Relaxed surfaces of AlCl3 (I4132)

Miller indices refer to the conventional cell with roughly a = 9.8 Å. A slab's termination, or an adsorbate's site, needn't be the most stable one. Unless it was free, the lattice is the bulk crystal's, which may come from another functional.

A (310) slab (16 Al and 48 Cl atoms), relaxed in r2SCAN:
64
Lattice="9.7239 0 0 -4.862 15.3749 0 0 0 25.9619" pbc="T T F"
Cl 6.952 0.388 5.74
Cl 0.802 0.919 6.371
Cl 4.172 13.115 6.565
Al 3.858 15.338 6.751
Cl 1.219 9.125 6.896
Cl 4.439 2.688 7.462
Cl 8.04 3.248 7.738
Al 6.1 3.358 8.508
Al 1.242 10.507 8.47
Cl 3.641 10.544 8.503
Cl -1.144 10.666 8.519
Cl 1.409 12.737 8.496
Al 3.773 12.79 8.842
Cl 3.511 15.131 8.982
Cl -3.672 13.017 9.223
Cl 5.77 5.44 9.263
Cl -1.299 7.777 10.056
Cl 6.113 2.514 10.59
Cl 1.095 9.989 10.644
Al -1.298 10.017 10.692
Cl 6.102 10.104 10.764
Cl 3.657 12.454 11.159
Cl -1.446 4.782 11.425
Cl -1.364 12.211 11.447
Al -3.721 12.326 11.428
Al 5.964 4.698 11.494
Cl 3.653 4.551 11.556
Cl 6.071 6.885 12.247
Al -1.306 6.962 12.212
Cl 1.035 6.865 12.301
Cl -3.774 14.477 12.294
Cl -1.26 9.186 12.875
Cl 3.602 1.577 13.087
Al 3.556 3.8 13.75
Cl 1.209 3.877 13.715
Cl 5.897 3.898 13.661
Cl 5.949 11.66 13.668
Cl -1.209 6.211 14.406
Cl 3.416 5.981 14.537
Al 1.102 6.064 14.468
Al -3.721 13.811 14.534
Cl -1.364 13.926 14.515
Cl 3.657 13.683 14.803
Cl 1.24 0.658 15.198
Al 3.564 0.745 15.27
Cl 5.957 0.774 15.318
Cl 1.251 8.248 15.372
Cl 3.563 2.985 15.906
Cl 0.908 5.322 16.699
Cl -3.672 13.12 16.739
Cl 3.511 11.007 16.98
Al 3.773 13.348 17.12
Cl 3.718 0.096 17.443
Cl 8.503 0.218 17.459
Al 6.104 0.255 17.492
Al 1.238 7.404 17.454
Cl 1.409 13.4 17.466
Cl 3.178 7.515 18.224
Cl -0.423 8.074 18.5
Cl 6.081 1.637 19.066
Al 3.858 10.8 19.211
Cl 4.172 13.023 19.397
Cl 5.664 9.844 19.591
Cl 2.09 10.375 20.222

A (310) slab (16 Al and 48 Cl atoms), relaxed in r2SCAN with the first 38 atoms held:
64
Lattice="9.7239 0 0 -4.862 15.3749 0 0 0 29.0369" pbc="T T F"
Cl 3.748 12.332 11.347
Al 6.077 4.612 11.443
Cl -1.317 12.203 11.411
Al -3.646 12.3 11.443
Cl 3.748 4.58 11.54
Cl -1.317 4.709 11.476
Cl 6.179 6.822 12.18
Al -1.215 6.919 12.212
Cl 1.114 6.886 12.309
Cl -3.646 14.477 12.277
Cl -1.215 9.16 12.852
Cl 3.646 1.602 13.11
Al 3.646 3.844 13.75
Cl 5.975 3.876 13.653
Cl -3.646 11.66 13.685
Cl 1.317 3.94 13.782
Cl -1.114 6.182 14.422
Al 1.215 6.15 14.518
Cl 3.544 6.053 14.486
Al -3.646 13.837 14.518
Cl 3.748 13.805 14.615
Cl -1.317 13.934 14.551
Cl 1.317 0.672 15.255
Al 3.646 0.769 15.287
Cl 5.975 0.736 15.384
Cl 1.215 8.327 15.352
Cl 3.646 3.01 15.927
Cl 3.646 10.827 16.185
Cl -3.748 13.101 16.728
Cl 1.215 5.51 16.76
Al 3.646 13.069 16.825
Cl 1.317 13.165 16.857
Cl 3.748 0.032 17.497
Al 6.077 0 17.593
Al 1.215 7.687 17.593
Cl 3.544 7.784 17.626
Cl 3.544 15.278 17.561
Cl -1.114 7.655 17.69
Cl 1.064 9.444 6.594
Cl 0.411 12.925 7.714
Al 0.441 10.854 7.993
Cl 3.508 11.42 7.968
Cl -1.731 10.418 8.381
Cl 3.067 14.952 9.029
Al 3.892 13.061 9.222
Cl -3.612 13.202 9.294
Cl 6.08 3.66 9.57
Cl -1.231 7.724 10.054
Cl 0.93 10.24 10.137
Al -1.354 9.971 10.639
Cl 6.048 10.09 10.821
Cl 1.186 9.898 18.216
Al 3.508 10.016 18.398
Cl 5.792 9.747 18.9
Cl 3.631 12.264 18.983
Cl 6.08 0.952 19.466
Cl 1.25 6.785 19.743
Al -0.97 6.927 19.815
Cl 7.929 5.036 20.008
Cl 3.131 9.569 20.656
Al 5.303 9.133 21.044
Cl -1.354 8.568 21.068
Cl 5.273 7.062 21.323
Cl 5.926 10.544 22.443

A (411) slab (20 Al and 60 Cl atoms), relaxed in r2SCAN with the first 26 atoms held:
80
Lattice="13.7517 0 0 -6.8758 14.5859 0 0 0 25.3797" pbc="T T F"
Cl 5.157 14.045 10.923
Cl -5.229 14.147 10.851
Al 8.595 6.888 10.971
Cl 1.791 14.079 11.043
Cl -3.582 8.508 11.544
Cl 7.02 8.508 11.544
Cl 1.791 2.938 12.045
Al 8.595 10.129 12.117
Cl 8.523 2.87 12.237
Cl 5.157 2.972 12.165
Cl 6.948 11.716 12.57
Cl 3.366 11.852 12.618
Al 3.438 4.457 12.69
Al 6.876 4.457 12.69
Cl -3.51 11.648 12.762
Cl 0.072 11.784 12.81
Cl 8.523 6.043 13.143
Cl 5.157 5.941 13.215
Cl 1.791 5.975 13.335
Al 1.719 13.37 13.263
Cl 7.02 0.405 13.836
Cl 10.17 0.405 13.836
Cl 8.667 9.421 14.337
Al 8.595 2.026 14.409
Cl 1.647 9.353 14.529
Cl -1.719 9.455 14.457
Cl -0.382 5.085 6.066
Cl 2.193 10.912 6.092
Cl 9.795 4.885 6.86
Cl -3.826 14.198 7.161
Cl 2.604 4.25 7.547
Al 0.925 5.728 7.551
Cl 1.738 7.643 7.641
Al 1.634 12.073 7.718
Cl -0.193 13.072 7.729
Cl -1.86 7.661 8.049
Al 10.276 6.349 8.247
Cl 6.984 13.337 8.239
Cl 3.311 13.473 8.232
Al 1.849 0.273 8.739
Cl 8.473 7.573 8.731
Cl 0.448 2.013 8.82
Cl 3.532 1.835 9.468
Cl 0.279 5.081 9.637
Al 2.05 3.521 9.72
Cl 1.882 10.987 9.679
Cl 5.132 11.088 9.832
Cl 8.538 10.97 9.951
Cl 10.345 5.471 10.321
Al 6.86 12.528 10.374
Al 3.445 12.583 10.408
Cl 3.433 5.189 10.51
Cl 7.003 5.264 10.509
Cl 7.003 3.65 14.871
Cl 3.433 3.725 14.869
Al -3.43 10.917 14.971
Al -0.016 10.972 15.006
Cl 10.345 3.442 15.059
Cl 1.662 12.53 15.429
Cl -1.744 12.412 15.548
Cl 0.279 3.832 15.743
Al 2.05 5.393 15.659
Cl -4.994 12.513 15.699
Cl 3.532 7.079 15.912
Cl 8.473 1.34 16.649
Cl 0.448 6.9 16.559
Al 1.848 8.641 16.641
Al 10.274 2.565 17.133
Cl -3.566 10.026 17.147
Cl 0.107 10.162 17.141
Cl 11.89 1.254 17.333
Cl 1.733 1.273 17.746
Cl 6.682 10.437 17.658
Al -5.24 11.43 17.662
Al 0.923 3.189 17.83
Cl 2.603 4.664 17.833
Cl 3.048 9.3 18.22
Cl 9.791 4.029 18.52
Cl -0.385 3.836 19.313
Cl -4.674 12.592 19.286

A (110) slab (8 Al and 24 Cl atoms), relaxed in r2SCAN:
32
Lattice="8.4212 0 0 -2.8071 7.9395 0 0 0 27.6717" pbc="T T F"
Cl 2.101 0.003 6.64
Al 2.102 0.002 8.742
Cl 3.389 2.006 8.765
Cl 0.7 3.971 8.779
Cl -1.99 5.937 8.765
Cl 0.758 1.042 10.212
Cl 0.641 6.901 10.21
Al 2.125 3.018 10.353
Al -0.724 4.925 10.353
Cl 6.301 3.064 10.485
Cl 3.522 4.878 10.485
Cl 0.701 3.972 11.925
Cl 3.47 2.123 12.041
Cl 6.353 5.819 12.041
Al 4.912 3.971 12.115
Cl 6.196 3.063 13.835
Cl 3.629 4.877 13.836
Cl 3.652 1.994 15.63
Al 4.913 3.969 15.557
Cl 6.176 5.944 15.631
Cl 6.318 0 15.746
Cl 6.232 2.962 17.186
Cl 3.596 4.977 17.187
Al 4.944 1.025 17.318
Al 4.885 6.913 17.319
Cl 0.678 0.92 17.462
Cl 0.73 7.017 17.46
Cl 3.568 1.879 18.906
Cl 6.261 6.057 18.907
Al -0.699 7.937 18.929
Cl 3.511 7.939 18.893
Cl -0.698 7.936 21.032

A (100) slab (12 Al and 36 Cl atoms), relaxed in r2SCAN:
48
Lattice="9.7239 0 0 0 9.7239 0 0 0 26.2788" pbc="T T F"
Cl 1.169 0.457 5.838
Cl 8.555 4.405 5.838
Cl 1.226 6.326 6.764
Cl 8.498 8.26 6.764
Al 8.436 6.092 7.077
Al 1.288 8.493 7.077
Cl 6.077 5.999 7.21
Cl 3.647 8.587 7.21
Cl 8.465 5.966 9.31
Cl 1.259 8.62 9.31
Al 6.032 6.047 9.479
Cl 3.695 6.215 9.532
Cl 6.029 8.371 9.532
Al 3.692 8.539 9.479
Cl 3.656 1.137 9.601
Cl 6.068 3.725 9.601
Cl 6.105 5.964 11.801
Cl 3.619 8.622 11.801
Al 3.642 1.23 11.922
Cl 5.972 1.306 11.934
Cl 3.752 3.556 11.934
Al 6.082 3.632 11.922
Cl 1.315 1.225 12.027
Cl 8.409 3.637 12.027
Cl 3.547 1.225 14.252
Cl 8.614 1.306 14.345
Cl 1.11 3.556 14.345
Cl 6.177 3.637 14.252
Al 1.22 1.23 14.356
Al 8.504 3.632 14.356
Cl 8.481 5.964 14.478
Cl 1.243 8.622 14.478
Cl 1.206 1.137 16.677
Cl 8.517 3.725 16.677
Cl 1.167 6.215 16.747
Cl 8.557 8.371 16.747
Al 8.554 6.047 16.8
Al 1.17 8.539 16.8
Cl 6.12 5.966 16.969
Cl 3.603 8.62 16.969
Cl 8.509 5.999 19.069
Cl 1.215 8.587 19.069
Al 6.15 6.092 19.202
Al 3.574 8.493 19.202
Cl 3.636 6.326 19.515
Cl 6.088 8.26 19.515
Cl 3.693 0.457 20.441
Cl 6.031 4.405 20.441
